Relaxed surfaces of TaTi2O6 (P42/mnm)

Miller indices refer to the conventional cell with roughly a = 4.7 Å, c = 9.1 Å. A slab's termination, or an adsorbate's site, needn't be the most stable one. Unless it was free, the lattice is the bulk crystal's, which may come from another functional.

A (110) slab (36 O, 6 Ta and 12 Ti atoms, net moment 3.9 μB), relaxed in RPBE:
54
Lattice="6.7397 0 0 0 9.0765 0 0 0 24.3121" pbc="T T F"
O 0 0 7.536
O 0 2.973 7.53
O 0 6.104 7.53
O 2.061 4.538 8.496
O 4.679 4.538 8.496
Ti 0 1.483 8.614
O 2.099 1.475 8.595
O 4.641 1.475 8.595
Ti 0 7.593 8.614
O 2.099 7.602 8.595
O 4.641 7.602 8.595
Ta 0 4.538 8.678
Ti 3.37 3.085 8.855
Ti 3.37 5.992 8.855
Ta 3.37 0 8.993
O 0 0 10.127
O 0 3.088 10.128
O 0 5.988 10.128
O 3.37 3.033 10.71
O 3.37 6.043 10.71
O 3.37 0 10.842
Ta 0 0 12.156
O 1.352 1.504 12.156
O 5.388 1.504 12.156
Ti 3.37 1.672 12.156
Ti 0 3.062 12.156
O 1.385 4.538 12.156
Ta 3.37 4.538 12.156
O 5.354 4.538 12.156
Ti 0 6.014 12.156
Ti 3.37 7.404 12.156
O 1.352 7.572 12.156
O 5.388 7.572 12.156
O 3.37 0 13.47
O 3.37 3.033 13.603
O 3.37 6.043 13.603
O 0 0 14.185
O 0 3.088 14.184
O 0 5.988 14.184
Ta 3.37 0 15.319
Ti 3.37 3.085 15.457
Ti 3.37 5.992 15.457
Ta 0 4.538 15.634
Ti 0 1.483 15.698
O 2.099 1.475 15.717
O 4.641 1.475 15.717
Ti 0 7.593 15.698
O 2.099 7.602 15.717
O 4.641 7.602 15.717
O 2.061 4.538 15.816
O 4.679 4.538 15.816
O 0 0 16.776
O 0 2.973 16.782
O 0 6.104 16.782

A (110) slab with CO added as an adsorbate (1 C, 37 O, 6 Ta and 12 Ti atoms, net moment 3.9 μB), relaxed in RPBE with the first 33 atoms held:
56
Lattice="6.7397 0 0 0 9.0765 0 0 0 24.3121" pbc="T T F"
O 0 0 6.286
O 0 2.973 6.28
O 0 6.104 6.28
O 2.061 4.538 7.246
O 4.679 4.538 7.246
O 2.099 1.475 7.345
O 4.641 1.475 7.345
O 2.099 7.602 7.345
O 4.641 7.602 7.345
Ti 0 1.483 7.364
Ta 0 4.538 7.428
Ti 0 7.593 7.364
Ti 3.37 3.085 7.605
Ti 3.37 5.992 7.605
Ta 3.37 0 7.743
O 0 0 8.877
O 0 3.088 8.878
O 0 5.988 8.878
O 3.37 3.033 9.46
O 3.37 6.043 9.46
O 3.37 0 9.592
Ta 0 0 10.906
O 1.352 1.504 10.906
O 5.388 1.504 10.906
Ti 3.37 1.672 10.906
Ti 0 3.062 10.906
O 1.385 4.538 10.906
Ta 3.37 4.538 10.906
O 5.354 4.538 10.906
Ti 0 6.014 10.906
Ti 3.37 7.404 10.906
O 1.352 7.572 10.906
O 5.388 7.572 10.906
O 3.37 9.058 12.205
O 3.37 6.045 12.342
O 3.37 3.02 12.361
O 0 0.025 12.935
O 0 3.125 12.897
O 0 6.036 12.972
Ta 3.369 9.019 14.055
Ti 3.37 5.946 14.187
Ti 3.369 3.035 14.281
Ta 0 4.386 14.398
Ti 0.001 7.394 14.44
Ti 6.738 1.283 14.464
O 2.088 1.385 14.458
O 4.653 1.385 14.458
O 2.05 4.515 14.541
O 4.689 4.515 14.542
O 2.099 7.536 14.465
O 4.639 7.535 14.466
O 0 2.889 15.541
O 0 6.008 15.569
O 0 8.971 15.551
C 3.365 2.89 16.771
O 3.362 2.792 17.903

A (110) slab with CO added as an adsorbate (1 C, 37 O, 6 Ta and 12 Ti atoms, net moment 3.9 μB), relaxed in RPBE with the first 33 atoms held:
56
Lattice="6.7397 0 0 0 9.0765 0 0 0 24.3121" pbc="T T F"
O 0 0 6.286
O 0 2.973 6.28
O 0 6.104 6.28
O 2.061 4.538 7.246
O 4.679 4.538 7.246
O 2.099 1.475 7.345
O 4.641 1.475 7.345
O 2.099 7.602 7.345
O 4.641 7.602 7.345
Ti 0 1.483 7.364
Ta 0 4.538 7.428
Ti 0 7.593 7.364
Ti 3.37 3.085 7.605
Ti 3.37 5.992 7.605
Ta 3.37 0 7.743
O 0 0 8.877
O 0 3.088 8.878
O 0 5.988 8.878
O 3.37 3.033 9.46
O 3.37 6.043 9.46
O 3.37 0 9.592
Ta 0 0 10.906
O 1.352 1.504 10.906
O 5.388 1.504 10.906
Ti 3.37 1.672 10.906
Ti 0 3.062 10.906
O 1.385 4.538 10.906
Ta 3.37 4.538 10.906
O 5.354 4.538 10.906
Ti 0 6.014 10.906
Ti 3.37 7.404 10.906
O 1.352 7.572 10.906
O 5.388 7.572 10.906
O 3.37 0.018 12.264
O 3.37 3.042 12.341
O 3.37 6.042 12.347
O 0.001 5.948 12.909
O 0 9.048 12.935
O 0 3.049 12.973
Ta 3.369 0.058 14.134
Ti 3.374 3.145 14.189
Ti 3.374 6.044 14.194
O 2.087 1.559 14.445
O 4.648 1.56 14.448
Ti 0.003 1.687 14.42
Ta 0.005 4.698 14.423
O 2.086 7.638 14.454
O 4.648 7.636 14.456
Ti 0.003 7.783 14.461
O 2.061 4.594 14.573
O 4.681 4.593 14.571
O 6.738 0.101 15.544
O 0.001 3.067 15.568
O 0 6.193 15.559
C 3.362 0.063 16.754
O 3.361 0.06 17.89
